Relaxed surfaces of Hf9Pb4N6 (R-3m)

Miller indices refer to the conventional cell with roughly a = 3.2 Å, c = 101.0 Å. A slab's termination, or an adsorbate's site, needn't be the most stable one. Unless it was free, the lattice is the bulk crystal's, which may come from another functional.

A (0001) slab (9 Hf, 6 N and 4 Pb atoms), relaxed in r2SCAN:
19
Lattice="3.2211 0 0 -1.6106 2.7896 0 0 0 45.9624" pbc="T T F"
Pb 0 0 7.512
Hf 0 1.86 10.166
N 1.611 0.93 11.474
Hf 0 0 12.743
N 0 1.86 14.019
Hf 1.611 0.93 15.374
Pb 0 0 17.864
Hf 1.611 0.93 20.361
N 0 1.86 21.723
Hf 0 0 22.981
N 1.611 0.93 24.239
Hf 0 1.86 25.602
Pb 0 0 28.098
Hf 0 1.86 30.589
N 1.611 0.93 31.943
Hf 0 0 33.219
N 0 1.86 34.488
Hf 1.611 0.93 35.797
Pb 0 0 38.45
